Relaxed structures from a DFT study of these cases:
- isopropoxodimethylaluminium adsorbed on bare Ru(0001)
- the reaction AlMe2(OiPr) → AlMe(OiPr)* + Me* (AlMe2(OiPr) = isopropoxodimethylaluminium) on bare Ru(0001)
- the reaction AlMe2(OiPr) → C5H12AlO* + H* (by C-H scission; AlMe2(OiPr) = isopropoxodimethylaluminium) on bare Ru(0001)

They can include metastable forms and reference structures, such as a clean host or a free molecule. Learned potentials proposed many of the starting structures, and made any amorphous part.

A slab (AlC5H13ORu64), relaxed in r2SCAN+rVV10 with the first 32 atoms held:
84
Lattice="10.788 0 0 -5.394 9.3427 0 0 0 27.5" pbc="T T F"
Ru 0 1.557 6
Ru 2.697 1.557 6
Ru 5.394 1.557 6
Ru 8.091 1.557 6
Ru -1.348 3.893 6
Ru 1.348 3.893 6
Ru 4.045 3.893 6
Ru 6.743 3.893 6
Ru -2.697 6.228 6
Ru 0 6.228 6
Ru 2.697 6.228 6
Ru 5.394 6.228 6
Ru -4.045 8.564 6
Ru -1.348 8.564 6
Ru 1.348 8.564 6
Ru 4.045 8.564 6
Ru 1.348 0.779 8.126
Ru 4.045 0.779 8.126
Ru 6.743 0.779 8.126
Ru 9.44 0.779 8.126
Ru 0 3.114 8.126
Ru 2.697 3.114 8.126
Ru 5.394 3.114 8.126
Ru 8.091 3.114 8.126
Ru -1.348 5.45 8.126
Ru 1.348 5.45 8.126
Ru 4.045 5.45 8.126
Ru 6.743 5.45 8.126
Ru -2.697 7.786 8.126
Ru 0 7.786 8.126
Ru 2.697 7.786 8.126
Ru 5.394 7.786 8.126
Ru 2.69 1.551 10.238
Ru 1.348 3.899 10.249
Ru 2.695 6.228 10.248
Ru 5.393 6.227 10.236
Ru 4.041 8.574 10.222
Ru -0.005 1.549 10.251
Ru 5.393 1.561 10.259
Ru 8.087 1.564 10.255
Ru -1.353 3.902 10.266
Ru 4.044 3.897 10.257
Ru 6.74 3.887 10.26
Ru -2.697 6.228 10.255
Ru 0.003 6.23 10.252
Ru -4.057 8.563 10.255
Ru -1.351 8.567 10.258
Ru 1.345 8.565 10.256
Ru 4.096 0.78 12.289
Ru 6.746 0.781 12.3
Ru 9.428 0.778 12.302
Ru -0.04 3.135 12.286
Ru 2.695 3.093 12.329
Ru 5.405 3.122 12.303
Ru 8.085 3.115 12.308
Ru -1.343 5.439 12.306
Ru 6.721 5.434 12.295
Ru 1.343 5.467 12.299
Ru 4.056 5.477 12.3
Ru -2.668 7.774 12.333
Ru 0.032 7.795 12.295
Ru 2.708 7.786 12.303
Ru 5.335 7.757 12.301
Ru 1.359 0.852 12.395
C 2.015 1.831 14.221
H 2.553 2.861 14.206
Al -4.373 8.526 14.424
O -2.718 7.83 14.479
H -1.623 6.1 14.592
H 2.737 1.246 14.808
H 1.16 2.075 14.86
H -0.138 8.025 14.997
C -1.961 6.909 15.276
C -0.743 7.621 15.818
H 7.082 5.799 15.883
H 10.226 0.338 16.047
C -5.15 8.951 16.165
C -2.837 6.282 16.339
H -0.117 6.936 16.392
H -1.043 8.452 16.461
H 5.201 8.059 16.623
H 0.977 0.019 16.866
H -2.273 5.521 16.882
H -3.183 7.033 17.052

A slab (AlC5H13ORu64), relaxed in r2SCAN+rVV10 with the first 32 atoms held:
84
Lattice="10.788 0 0 -5.394 9.3427 0 0 0 27.5" pbc="T T F"
Ru 0 1.557 6
Ru 2.697 1.557 6
Ru 5.394 1.557 6
Ru 8.091 1.557 6
Ru -1.348 3.893 6
Ru 1.348 3.893 6
Ru 4.045 3.893 6
Ru 6.743 3.893 6
Ru -2.697 6.228 6
Ru 0 6.228 6
Ru 2.697 6.228 6
Ru 5.394 6.228 6
Ru -4.045 8.564 6
Ru -1.348 8.564 6
Ru 1.348 8.564 6
Ru 4.045 8.564 6
Ru 1.348 0.779 8.126
Ru 4.045 0.779 8.126
Ru 6.743 0.779 8.126
Ru 9.44 0.779 8.126
Ru 0 3.114 8.126
Ru 2.697 3.114 8.126
Ru 5.394 3.114 8.126
Ru 8.091 3.114 8.126
Ru -1.348 5.45 8.126
Ru 1.348 5.45 8.126
Ru 4.045 5.45 8.126
Ru 6.743 5.45 8.126
Ru -2.697 7.786 8.126
Ru 0 7.786 8.126
Ru 2.697 7.786 8.126
Ru 5.394 7.786 8.126
Ru 0.002 1.557 10.25
Ru 5.392 1.561 10.24
Ru 8.089 1.556 10.241
Ru -1.349 3.899 10.247
Ru -0.005 6.224 10.25
Ru 2.699 6.226 10.249
Ru 1.347 8.565 10.239
Ru 2.689 1.56 10.25
Ru 1.352 3.897 10.301
Ru 4.039 3.898 10.254
Ru 6.74 3.889 10.262
Ru -2.697 6.228 10.254
Ru 5.39 6.228 10.255
Ru -4.049 8.568 10.255
Ru -1.348 8.568 10.258
Ru 4.039 8.567 10.257
Ru 1.34 0.735 12.293
Ru 4.053 0.751 12.287
Ru 6.732 0.777 12.297
Ru 9.432 0.751 12.287
Ru -0.086 3.068 12.338
Ru 5.413 3.127 12.29
Ru 8.065 3.121 12.298
Ru 6.737 5.447 12.299
Ru -1.391 5.48 12.292
Ru 4.079 5.471 12.297
Ru -2.693 7.791 12.301
Ru -0.03 7.811 12.285
Ru 2.719 7.81 12.287
Ru 5.383 7.788 12.298
Ru 2.758 3.074 12.389
Ru 1.347 5.54 12.382
H 3.745 2.37 14.304
Al 1.366 3.938 14.337
H 1.346 6.778 14.269
H 8.581 2.98 14.501
O -0.157 3.066 14.522
C 2.937 2.838 14.901
C 1.385 5.859 14.892
H 9.505 0.794 15.164
C -1.378 2.941 15.248
H 2.493 2.007 15.457
H 2.317 5.962 15.456
H 3.475 3.516 15.572
H -1.611 5.046 15.633
H 0.519 5.963 15.55
C 9.374 1.583 15.912
C -1.565 4.107 16.191
H 8.416 1.426 16.412
H -0.61 1.496 16.648
H 8.287 3.996 16.742
H -0.745 4.156 16.914

A slab (AlC5H13ORu64), relaxed in r2SCAN+rVV10 with the first 32 atoms held:
84
Lattice="10.788 0 0 -5.394 9.3427 0 0 0 27.5" pbc="T T F"
Ru 0 1.557 6
Ru 2.697 1.557 6
Ru 5.394 1.557 6
Ru 8.091 1.557 6
Ru -1.348 3.893 6
Ru 1.348 3.893 6
Ru 4.045 3.893 6
Ru 6.743 3.893 6
Ru -2.697 6.228 6
Ru 0 6.228 6
Ru 2.697 6.228 6
Ru 5.394 6.228 6
Ru -4.045 8.564 6
Ru -1.348 8.564 6
Ru 1.348 8.564 6
Ru 4.045 8.564 6
Ru 1.348 0.779 8.126
Ru 4.045 0.779 8.126
Ru 6.743 0.779 8.126
Ru 9.44 0.779 8.126
Ru 0 3.114 8.126
Ru 2.697 3.114 8.126
Ru 5.394 3.114 8.126
Ru 8.091 3.114 8.126
Ru -1.348 5.45 8.126
Ru 1.348 5.45 8.126
Ru 4.045 5.45 8.126
Ru 6.743 5.45 8.126
Ru -2.697 7.786 8.126
Ru 0 7.786 8.126
Ru 2.697 7.786 8.126
Ru 5.394 7.786 8.126
Ru 0.002 1.565 10.24
Ru 2.694 1.562 10.229
Ru 5.402 1.56 10.22
Ru 4.035 8.558 10.246
Ru 8.082 1.567 10.251
Ru -1.351 3.893 10.261
Ru 1.345 3.887 10.254
Ru 4.04 3.895 10.255
Ru 6.743 3.899 10.264
Ru -2.703 6.226 10.256
Ru -0.006 6.23 10.251
Ru 2.696 6.23 10.253
Ru 5.387 6.221 10.263
Ru -4.038 8.567 10.265
Ru -1.361 8.562 10.252
Ru 1.345 8.563 10.258
Ru 4.069 0.808 12.285
Ru 6.712 0.78 12.295
Ru 9.437 0.795 12.308
Ru 2.686 3.111 12.31
Ru 5.386 3.107 12.299
Ru 8.077 3.114 12.298
Ru 0.009 3.152 12.303
Ru -1.336 5.421 12.301
Ru 1.349 5.449 12.299
Ru 4.021 5.428 12.302
Ru 6.724 5.42 12.311
Ru 0.021 7.8 12.298
Ru 2.654 7.761 12.297
Ru 5.368 7.789 12.307
Ru 1.275 0.773 12.381
Ru -2.684 7.752 12.359
C -0.001 0.096 14.028
H 9.728 0.507 14.212
H 5.3 8.333 14.269
Al 3.029 0.309 14.453
O -2.706 7.898 14.535
H 7.039 5.371 14.623
H -1.248 5.552 14.669
H 0.505 0.494 14.917
C 6.984 5.989 15.538
H 6.031 6.518 15.542
H -0.46 6.899 15.512
C -1.302 6.206 15.556
C -2.627 6.939 15.595
C 3 1.121 16.233
H 2.92 2.208 16.158
H 7.006 5.292 16.379
H -1.188 5.559 16.429
H -2.683 7.52 16.526
H 3.93 0.903 16.768
H 2.176 0.763 16.858

A slab (AlC5H13ORu64), relaxed in r2SCAN+rVV10 with the first 32 atoms held:
84
Lattice="10.788 0 0 -5.394 9.3427 0 0 0 27.5" pbc="T T F"
Ru 0 1.557 6
Ru 2.697 1.557 6
Ru 5.394 1.557 6
Ru 8.091 1.557 6
Ru -1.348 3.893 6
Ru 1.348 3.893 6
Ru 4.045 3.893 6
Ru 6.743 3.893 6
Ru -2.697 6.228 6
Ru 0 6.228 6
Ru 2.697 6.228 6
Ru 5.394 6.228 6
Ru -4.045 8.564 6
Ru -1.348 8.564 6
Ru 1.348 8.564 6
Ru 4.045 8.564 6
Ru 1.348 0.779 8.126
Ru 4.045 0.779 8.126
Ru 6.743 0.779 8.126
Ru 9.44 0.779 8.126
Ru 0 3.114 8.126
Ru 2.697 3.114 8.126
Ru 5.394 3.114 8.126
Ru 8.091 3.114 8.126
Ru -1.348 5.45 8.126
Ru 1.348 5.45 8.126
Ru 4.045 5.45 8.126
Ru 6.743 5.45 8.126
Ru -2.697 7.786 8.126
Ru 0 7.786 8.126
Ru 2.697 7.786 8.126
Ru 5.394 7.786 8.126
Ru 0.004 1.564 10.225
Ru 2.687 1.565 10.248
Ru 5.397 1.568 10.243
Ru -2.697 6.229 10.246
Ru -4.043 8.567 10.25
Ru -1.36 8.561 10.241
Ru 4.033 8.555 10.228
Ru 8.095 1.564 10.257
Ru -1.354 3.895 10.265
Ru 1.351 3.901 10.265
Ru 4.042 3.894 10.261
Ru 6.737 3.886 10.259
Ru -0.007 6.22 10.259
Ru 2.69 6.226 10.256
Ru 5.392 6.225 10.253
Ru 1.357 8.566 10.259
Ru 9.508 0.748 12.271
Ru 1.313 0.787 12.296
Ru 4.047 0.792 12.312
Ru 0.017 3.11 12.301
Ru 2.686 3.121 12.301
Ru 5.365 3.155 12.303
Ru 1.338 5.436 12.304
Ru 4.045 5.443 12.301
Ru -1.342 5.462 12.296
Ru 6.715 5.472 12.292
Ru -2.738 7.759 12.292
Ru -0.009 7.789 12.319
Ru 2.723 7.776 12.326
Ru 5.398 7.796 12.297
Ru 6.653 0.74 12.363
Ru 8.076 3.148 12.398
C 5.377 0.021 14.013
H 4.35 0.467 14.247
Al 8.333 1.439 14.307
H -0.144 8.252 14.25
H 7.997 4.34 14.41
H 2.772 7.993 14.543
H 5.976 0.361 14.864
C 8.051 3.353 14.89
H 5.132 8.476 15.116
H 7.137 3.257 15.486
H -1.862 3.411 15.549
C 3.033 8.344 15.595
O 8.25 0.396 15.678
H 4.627 6.889 15.729
C 4.481 7.967 15.836
H 2.163 6.551 16.415
H 1.049 7.927 16.354
C 2.082 7.632 16.538
H 4.78 8.272 16.842
H 2.331 7.889 17.571

A slab (AlC5H13ORu64), relaxed in r2SCAN+rVV10 with the first 32 atoms held:
84
Lattice="10.788 0 0 -5.394 9.3427 0 0 0 27.5" pbc="T T F"
Ru 0 1.557 6
Ru 2.697 1.557 6
Ru 5.394 1.557 6
Ru 8.091 1.557 6
Ru -1.348 3.893 6
Ru 1.348 3.893 6
Ru 4.045 3.893 6
Ru 6.743 3.893 6
Ru -2.697 6.228 6
Ru 0 6.228 6
Ru 2.697 6.228 6
Ru 5.394 6.228 6
Ru -4.045 8.564 6
Ru -1.348 8.564 6
Ru 1.348 8.564 6
Ru 4.045 8.564 6
Ru 1.348 0.779 8.126
Ru 4.045 0.779 8.126
Ru 6.743 0.779 8.126
Ru 9.44 0.779 8.126
Ru 0 3.114 8.126
Ru 2.697 3.114 8.126
Ru 5.394 3.114 8.126
Ru 8.091 3.114 8.126
Ru -1.348 5.45 8.126
Ru 1.348 5.45 8.126
Ru 4.045 5.45 8.126
Ru 6.743 5.45 8.126
Ru -2.697 7.786 8.126
Ru 0 7.786 8.126
Ru 2.697 7.786 8.126
Ru 5.394 7.786 8.126
Ru 0.006 1.56 10.238
Ru 5.392 1.561 10.24
Ru 2.695 6.234 10.25
Ru -4.037 8.567 10.249
Ru -1.358 8.559 10.226
Ru 1.347 8.567 10.248
Ru 4.037 8.565 10.246
Ru 2.704 1.552 10.253
Ru 8.084 1.559 10.257
Ru -1.353 3.893 10.26
Ru 1.346 3.893 10.257
Ru 4.044 3.896 10.258
Ru 6.745 3.895 10.26
Ru -2.701 6.225 10.253
Ru 0 6.228 10.258
Ru 5.387 6.224 10.262
Ru 4.094 0.752 12.309
Ru 6.708 0.779 12.303
Ru 9.454 0.792 12.324
Ru 5.409 3.11 12.3
Ru 8.076 3.121 12.304
Ru -0.032 3.166 12.291
Ru 2.681 3.157 12.339
Ru 6.74 5.45 12.304
Ru -1.353 5.454 12.303
Ru 1.328 5.478 12.297
Ru 4.051 5.468 12.295
Ru 5.39 7.743 12.283
Ru -2.692 7.777 12.302
Ru -0.011 7.801 12.303
Ru 2.679 7.774 12.3
Ru 1.27 0.742 12.385
C 0.096 0.659 14.214
H 9.722 0.694 14.197
Al 2.852 1.294 14.428
O 2.496 3.048 14.465
H 2.091 5.025 14.753
H -5.132 9.075 14.776
H 0.284 1.508 14.884
H 4.511 4.649 15.104
C 2.426 4.165 15.362
C 3.801 4.465 15.919
H 0.406 3.717 15.963
H -2.195 8.725 16.076
C 2.967 0.445 16.184
C 1.381 3.89 16.424
H 4.167 3.622 16.511
H 3.773 5.352 16.554
H 2.037 0.53 16.752
H 3.763 0.894 16.786
H 1.657 3.015 17.017
H 1.293 4.747 17.094

A slab (AlC5H13ORu64), relaxed in r2SCAN+rVV10 with the first 32 atoms held:
84
Lattice="10.788 0 0 -5.394 9.3427 0 0 0 27.5" pbc="T T F"
Ru 0 1.557 6
Ru 2.697 1.557 6
Ru 5.394 1.557 6
Ru 8.091 1.557 6
Ru -1.348 3.893 6
Ru 1.348 3.893 6
Ru 4.045 3.893 6
Ru 6.743 3.893 6
Ru -2.697 6.228 6
Ru 0 6.228 6
Ru 2.697 6.228 6
Ru 5.394 6.228 6
Ru -4.045 8.564 6
Ru -1.348 8.564 6
Ru 1.348 8.564 6
Ru 4.045 8.564 6
Ru 1.348 0.779 8.126
Ru 4.045 0.779 8.126
Ru 6.743 0.779 8.126
Ru 9.44 0.779 8.126
Ru 0 3.114 8.126
Ru 2.697 3.114 8.126
Ru 5.394 3.114 8.126
Ru 8.091 3.114 8.126
Ru -1.348 5.45 8.126
Ru 1.348 5.45 8.126
Ru 4.045 5.45 8.126
Ru 6.743 5.45 8.126
Ru -2.697 7.786 8.126
Ru 0 7.786 8.126
Ru 2.697 7.786 8.126
Ru 5.394 7.786 8.126
Ru -0.004 1.56 10.232
Ru -1.354 3.889 10.239
Ru -2.707 6.233 10.247
Ru 0.001 6.241 10.246
Ru -4.045 8.553 10.214
Ru 2.695 1.568 10.253
Ru 5.393 1.561 10.25
Ru 8.092 1.564 10.257
Ru 1.349 3.887 10.269
Ru 4.04 3.899 10.258
Ru 6.742 3.895 10.262
Ru 2.701 6.239 10.258
Ru 5.389 6.224 10.262
Ru -1.349 8.566 10.256
Ru 1.349 8.567 10.25
Ru 4.04 8.566 10.258
Ru 1.351 0.737 12.263
Ru 4.051 0.761 12.301
Ru 6.728 0.787 12.302
Ru 9.445 0.789 12.326
Ru 5.427 3.12 12.295
Ru 8.056 3.1 12.303
Ru -1.358 5.448 12.309
Ru 1.337 5.472 12.319
Ru 4.067 5.486 12.3
Ru 6.726 5.457 12.299
Ru -2.712 7.812 12.294
Ru 0.004 7.839 12.296
Ru 2.7 7.8 12.302
Ru 5.399 7.785 12.295
Ru 2.736 3.117 12.401
Ru -0.022 3.194 12.364
C -0.074 4.665 14.019
H -0.969 5.355 14.228
H 0.825 5.307 14.286
H 9.594 0.852 14.362
Al 1.348 1.963 14.366
H 3.605 3.693 14.374
H -0.152 3.97 14.865
C 2.867 3.117 14.967
C 9.813 0.973 15.485
H 3.483 2.422 15.548
H 8.619 2.768 15.53
O 0.241 1.64 15.65
H 2.404 3.852 15.633
H 5.302 8.356 15.559
H 7.715 1.288 15.875
H 3.553 8.372 15.851
C 8.668 1.798 16.033
C 4.487 8.907 16.036
H 8.812 1.967 17.103
H 4.674 8.941 17.112

A slab (AlC5H13ORu64), relaxed in r2SCAN+rVV10 with the first 32 atoms held:
84
Lattice="10.788 0 0 -5.394 9.3427 0 0 0 27.5" pbc="T T F"
Ru 0 1.557 6
Ru 2.697 1.557 6
Ru 5.394 1.557 6
Ru 8.091 1.557 6
Ru -1.348 3.893 6
Ru 1.348 3.893 6
Ru 4.045 3.893 6
Ru 6.743 3.893 6
Ru -2.697 6.228 6
Ru 0 6.228 6
Ru 2.697 6.228 6
Ru 5.394 6.228 6
Ru -4.045 8.564 6
Ru -1.348 8.564 6
Ru 1.348 8.564 6
Ru 4.045 8.564 6
Ru 1.348 0.779 8.126
Ru 4.045 0.779 8.126
Ru 6.743 0.779 8.126
Ru 9.44 0.779 8.126
Ru 0 3.114 8.126
Ru 2.697 3.114 8.126
Ru 5.394 3.114 8.126
Ru 8.091 3.114 8.126
Ru -1.348 5.45 8.126
Ru 1.348 5.45 8.126
Ru 4.045 5.45 8.126
Ru 6.743 5.45 8.126
Ru -2.697 7.786 8.126
Ru 0 7.786 8.126
Ru 2.697 7.786 8.126
Ru 5.394 7.786 8.126
Ru -0.014 1.555 10.223
Ru 2.699 1.56 10.234
Ru 1.349 3.897 10.247
Ru 2.686 6.223 10.241
Ru 5.403 6.231 10.248
Ru 5.399 1.561 10.261
Ru 8.082 1.555 10.255
Ru -1.353 3.897 10.255
Ru 4.044 3.887 10.253
Ru 6.736 3.895 10.256
Ru -2.705 6.231 10.258
Ru 0.002 6.229 10.255
Ru -4.043 8.57 10.253
Ru -1.352 8.561 10.265
Ru 1.335 8.568 10.263
Ru 4.051 8.574 10.254
Ru 1.344 0.839 12.294
Ru 4.045 0.807 12.296
Ru 6.735 0.795 12.301
Ru 9.438 0.818 12.304
Ru 0.006 3.104 12.296
Ru 2.679 3.095 12.299
Ru 5.393 3.105 12.304
Ru 8.082 3.109 12.298
Ru -1.346 5.422 12.302
Ru 1.317 5.42 12.293
Ru 6.757 5.409 12.299
Ru 4.052 5.454 12.315
Ru 0.006 7.79 12.307
Ru 2.7 7.796 12.317
Ru 5.318 7.749 12.374
Ru -2.672 7.758 12.352
C 4.074 6.998 14.03
H 3.925 5.881 14.24
H 3.055 7.457 14.263
Al -4.148 8.966 14.428
O -2.788 7.816 14.523
H -0.036 7.617 14.602
H -1.32 5.49 14.66
H 4.657 7.303 14.906
H -0.647 9.078 15.421
H -2.864 5.384 15.534
C -0.577 7.991 15.492
C -1.87 5.835 15.553
C -1.945 7.346 15.577
H 10.301 0.441 16.125
C -4.892 9.325 16.205
H -1.321 5.458 16.42
H 0.034 7.725 16.358
H -2.429 7.664 16.511
H 1.14 0.688 16.746
H 5.806 8.428 16.827

A slab (AlC5H13ORu64), relaxed in r2SCAN+rVV10 with the first 32 atoms held:
84
Lattice="10.788 0 0 -5.394 9.3427 0 0 0 27.5" pbc="T T F"
Ru 0 1.557 6
Ru 2.697 1.557 6
Ru 5.394 1.557 6
Ru 8.091 1.557 6
Ru -1.348 3.893 6
Ru 1.348 3.893 6
Ru 4.045 3.893 6
Ru 6.743 3.893 6
Ru -2.697 6.228 6
Ru 0 6.228 6
Ru 2.697 6.228 6
Ru 5.394 6.228 6
Ru -4.045 8.564 6
Ru -1.348 8.564 6
Ru 1.348 8.564 6
Ru 4.045 8.564 6
Ru 1.348 0.779 8.126
Ru 4.045 0.779 8.126
Ru 6.743 0.779 8.126
Ru 9.44 0.779 8.126
Ru 0 3.114 8.126
Ru 2.697 3.114 8.126
Ru 5.394 3.114 8.126
Ru 8.091 3.114 8.126
Ru -1.348 5.45 8.126
Ru 1.348 5.45 8.126
Ru 4.045 5.45 8.126
Ru 6.743 5.45 8.126
Ru -2.697 7.786 8.126
Ru 0 7.786 8.126
Ru 2.697 7.786 8.126
Ru 5.394 7.786 8.126
Ru 5.385 1.557 10.249
Ru -1.356 3.899 10.234
Ru 4.046 3.894 10.245
Ru 0.004 6.227 10.249
Ru 2.687 6.226 10.244
Ru -4.048 8.562 10.241
Ru -1.352 8.575 10.248
Ru 1.346 8.567 10.248
Ru 4.043 8.573 10.243
Ru 0.003 1.559 10.275
Ru 2.691 1.562 10.283
Ru 8.095 1.555 10.25
Ru 1.348 3.89 10.269
Ru 6.74 3.89 10.259
Ru -2.695 6.231 10.257
Ru 5.389 6.231 10.256
Ru 9.405 0.75 12.291
Ru 4.081 0.765 12.3
Ru 6.736 0.78 12.301
Ru -0.073 3.148 12.337
Ru 5.415 3.108 12.291
Ru 8.068 3.118 12.296
Ru -1.354 5.484 12.285
Ru 1.342 5.493 12.292
Ru 4.058 5.482 12.284
Ru 6.734 5.455 12.294
Ru -2.68 7.76 12.288
Ru -0.007 7.792 12.3
Ru 2.696 7.786 12.3
Ru 5.368 7.765 12.285
Ru 1.345 0.701 12.385
Ru 2.752 3.159 12.391
H 3.716 3.885 14.277
H -4.026 8.841 14.258
Al 1.366 2.305 14.375
O -0.164 3.179 14.522
H 8.574 3.276 14.466
C 1.403 0.392 14.921
C 2.926 3.427 14.91
C -1.399 3.255 15.231
H -1.293 5.404 15.291
H 2.489 4.273 15.449
H 2.344 0.276 15.466
H 9.135 1.128 15.47
H 0.547 0.244 15.585
H 3.491 2.777 15.588
C -1.443 4.568 15.982
C 9.169 2.031 16.089
H -2.411 4.695 16.472
H 8.217 2.113 16.618
H -0.655 4.598 16.739
H -0.822 1.93 16.832

A slab (AlC5H13ORu64), relaxed in r2SCAN+rVV10 with the first 32 atoms held:
84
Lattice="10.788 0 0 -5.394 9.3427 0 0 0 27.5" pbc="T T F"
Ru 0 1.557 6
Ru 2.697 1.557 6
Ru 5.394 1.557 6
Ru 8.091 1.557 6
Ru -1.348 3.893 6
Ru 1.348 3.893 6
Ru 4.045 3.893 6
Ru 6.743 3.893 6
Ru -2.697 6.228 6
Ru 0 6.228 6
Ru 2.697 6.228 6
Ru 5.394 6.228 6
Ru -4.045 8.564 6
Ru -1.348 8.564 6
Ru 1.348 8.564 6
Ru 4.045 8.564 6
Ru 1.348 0.779 8.126
Ru 4.045 0.779 8.126
Ru 6.743 0.779 8.126
Ru 9.44 0.779 8.126
Ru 0 3.114 8.126
Ru 2.697 3.114 8.126
Ru 5.394 3.114 8.126
Ru 8.091 3.114 8.126
Ru -1.348 5.45 8.126
Ru 1.348 5.45 8.126
Ru 4.045 5.45 8.126
Ru 6.743 5.45 8.126
Ru -2.697 7.786 8.126
Ru 0 7.786 8.126
Ru 2.697 7.786 8.126
Ru 5.394 7.786 8.126
Ru 0 1.557 10.24
Ru 5.395 1.56 10.246
Ru 2.694 6.22 10.222
Ru -4.05 8.568 10.247
Ru -1.348 8.568 10.247
Ru 1.348 8.57 10.245
Ru 4.043 8.568 10.241
Ru 2.697 1.558 10.266
Ru 8.088 1.556 10.266
Ru -1.354 3.899 10.254
Ru 1.343 3.897 10.264
Ru 4.045 3.896 10.262
Ru 6.743 3.898 10.255
Ru -2.698 6.234 10.251
Ru -0.004 6.234 10.254
Ru 5.393 6.236 10.254
Ru 1.376 0.773 12.295
Ru 4.017 0.784 12.295
Ru 0.021 3.131 12.296
Ru 2.695 3.12 12.302
Ru 5.373 3.143 12.293
Ru 8.076 3.168 12.286
Ru -1.355 5.466 12.302
Ru 1.346 5.474 12.3
Ru 4.042 5.47 12.305
Ru 6.739 5.467 12.303
Ru -2.7 7.794 12.304
Ru -0.008 7.773 12.3
Ru 2.691 7.752 12.271
Ru 5.397 7.781 12.299
Ru 6.708 0.802 12.411
Ru 9.476 0.815 12.393
Al 2.749 9.235 14.327
H -0.746 2.439 14.469
C 9.795 1.368 14.554
C 6.411 1.157 14.654
H 5.374 0.832 14.763
H 6.466 2.243 14.765
H -0.118 0.845 14.944
H 3.689 6.522 14.94
H 1.271 6.237 15.305
H 9.081 1.412 15.403
H 6.854 0.771 15.6
O 2.923 8.274 15.727
C 3.239 6.899 15.882
C 1.97 6.108 16.138
H 2.187 5.041 16.239
H 5.167 7.309 16.752
C 4.263 6.745 16.99
H 4.536 5.696 17.12
H 1.483 6.459 17.051
H 3.859 7.121 17.932

A slab (AlC5H13ORu64), relaxed in r2SCAN+rVV10 with the first 32 atoms held:
84
Lattice="10.788 0 0 -5.394 9.3427 0 0 0 27.5" pbc="T T F"
Ru 0 1.557 6
Ru 2.697 1.557 6
Ru 5.394 1.557 6
Ru 8.091 1.557 6
Ru -1.348 3.893 6
Ru 1.348 3.893 6
Ru 4.045 3.893 6
Ru 6.743 3.893 6
Ru -2.697 6.228 6
Ru 0 6.228 6
Ru 2.697 6.228 6
Ru 5.394 6.228 6
Ru -4.045 8.564 6
Ru -1.348 8.564 6
Ru 1.348 8.564 6
Ru 4.045 8.564 6
Ru 1.348 0.779 8.126
Ru 4.045 0.779 8.126
Ru 6.743 0.779 8.126
Ru 9.44 0.779 8.126
Ru 0 3.114 8.126
Ru 2.697 3.114 8.126
Ru 5.394 3.114 8.126
Ru 8.091 3.114 8.126
Ru -1.348 5.45 8.126
Ru 1.348 5.45 8.126
Ru 4.045 5.45 8.126
Ru 6.743 5.45 8.126
Ru -2.697 7.786 8.126
Ru 0 7.786 8.126
Ru 2.697 7.786 8.126
Ru 5.394 7.786 8.126
Ru 8.095 1.564 10.247
Ru -1.357 3.902 10.231
Ru -2.699 6.231 10.248
Ru -4.041 8.561 10.229
Ru 0.003 1.555 10.25
Ru 2.685 1.561 10.252
Ru 5.393 1.565 10.251
Ru 1.349 3.896 10.26
Ru 4.053 3.894 10.251
Ru 6.738 3.89 10.258
Ru 0.001 6.221 10.252
Ru 2.691 6.234 10.252
Ru 5.388 6.228 10.258
Ru -1.354 8.564 10.258
Ru 1.353 8.564 10.254
Ru 4.04 8.566 10.253
Ru 1.326 0.751 12.317
Ru 4.067 0.752 12.315
Ru 6.72 0.772 12.33
Ru 9.452 0.787 12.306
Ru -0.035 3.127 12.312
Ru 2.714 3.136 12.333
Ru 5.427 3.148 12.299
Ru 8.103 3.121 12.299
Ru -1.35 5.436 12.298
Ru 1.33 5.467 12.301
Ru 4.051 5.472 12.301
Ru 6.743 5.456 12.299
Ru -2.734 7.778 12.297
Ru 0.004 7.808 12.331
Ru 2.725 7.77 12.303
Ru 5.393 7.799 12.302
C 5.388 0.002 14.03
Al 1.131 2.252 14.449
H 4.497 0.507 14.465
H 6.28 0.521 14.454
O 2.707 3.11 14.495
H 0.004 8.315 14.457
H 3.645 4.929 14.605
H 5.319 3.12 14.822
C 3.431 4.065 15.274
C 4.746 3.455 15.702
H -0.399 1.062 16.099
H 1.652 4.993 16.054
C 0.392 1.809 16.202
H 5.361 4.185 16.231
H 4.577 2.59 16.349
C 2.586 4.565 16.426
H -0.042 2.691 16.68
H 1.155 1.405 16.874
H 3.124 5.341 16.974
H 2.35 3.753 17.116
